Relaxed crystal structures

NaRuO2 (R-3m), relaxed in r2SCAN+rVV10:
{"group": "R-3m", "cell": {"a": 3.059, "c": 15.71}, "sites": [["Na", "3a", 0, 0, 0], ["Ru", "3b", 0, 0, 0.5], ["O", "6c", 0, 0, 0.2368]]}

NaRuO2 (P-1), no spin, relaxed in r2SCAN+rVV10:
{"group": "P-1", "cell": {"a": 5.687, "b": 3.184, "c": 5.504, "alpha": 85.15, "beta": 75.2, "gamma": 116.74}, "sites": [["Ru", "2i", 0.2286, 0.0147, 0.0041], ["Na", "2i", 0.2604, 0.4993, 0.4927], ["O", "2i", 0.0113, 0.294, 0.2168], ["O", "2i", 0.5198, 0.2503, 0.1925]]}

KNiO2 (C2/m), relaxed in r2SCAN+rVV10:
{"group": "C2/m", "cell": {"a": 5.523, "b": 2.878, "c": 6.143, "beta": 109.4}, "sites": [["Ni", "2a", 0, 0, 0], ["K", "2d", 0, 0.5, 0.5], ["O", "4i", 0.2976, 0, 0.8304]]}

NaNiO2 (Pmmn), relaxed in r2SCAN+rVV10:
{"group": "Pmmn", "origin": 2, "cell": {"a": 2.795, "b": 4.461, "c": 6.219}, "sites": [["Ni", "2a", 0.25, 0.25, 0.1195], ["Na", "2a", 0.25, 0.25, 0.6206], ["O", "2b", 0.25, 0.75, 0.0833], ["O", "2b", 0.25, 0.75, 0.6797]]}

NaFeO2 (P63/mmc), relaxed in r2SCAN+rVV10:
{"group": "P6_3/mmc", "cell": {"a": 3.009, "c": 10.698}, "sites": [["Fe", "2a", 0, 0, 0], ["Na", "2d", "1/3", "2/3", 0.75], ["O", "4f", "1/3", "2/3", 0.1004]]}

KPtO2 (P2/m), relaxed in r2SCAN+rVV10:
{"group": "P2/m", "cell": {"a": 6.414, "b": 3.125, "c": 6.452, "beta": 119.34}, "sites": [["Pt", "1a", 0, 0, 0], ["Pt", "1e", 0.5, 0.5, 0], ["K", "1f", 0, 0.5, 0.5], ["K", "1g", 0.5, 0, 0.5], ["O", "2n", 0.1658, 0.5, 0.2197], ["O", "2m", 0.7361, 0, 0.0969]]}

K2PtO3 (C2/m), no spin, relaxed in r2SCAN+rVV10:
{"group": "C2/m", "cell": {"a": 5.706, "b": 9.88, "c": 6.228, "beta": 108.32}, "sites": [["Pt", "4g", 0, 0.3332, 0], ["K", "2a", 0, 0, 0], ["K", "2d", 0, 0.5, 0.5], ["K", "4h", 0, 0.1546, 0.5], ["O", "8j", 0.7446, 0.1907, 0.8121], ["O", "4i", 0.683, 0, 0.1846]]}

KNiO2 (P2/m), relaxed in r2SCAN+rVV10:
{"group": "P2/m", "cell": {"a": 5.953, "b": 2.838, "c": 6.318, "beta": 115.87}, "sites": [["Ni", "1a", 0, 0, 0], ["Ni", "1e", 0.5, 0.5, 0], ["K", "1f", 0, 0.5, 0.5], ["K", "1g", 0.5, 0, 0.5], ["O", "2n", 0.1644, 0.5, 0.201], ["O", "2m", 0.7274, 0, 0.1109]]}

KPtO2 (P2/m), relaxed in r2SCAN:
{"group": "P2/m", "cell": {"a": 6.449, "b": 3.133, "c": 6.521, "beta": 119.57}, "sites": [["Pt", "1a", 0, 0, 0], ["Pt", "1e", 0.5, 0.5, 0], ["K", "1f", 0, 0.5, 0.5], ["K", "1g", 0.5, 0, 0.5], ["O", "2n", 0.1634, 0.5, 0.2193], ["O", "2m", 0.7351, 0, 0.0937]]}
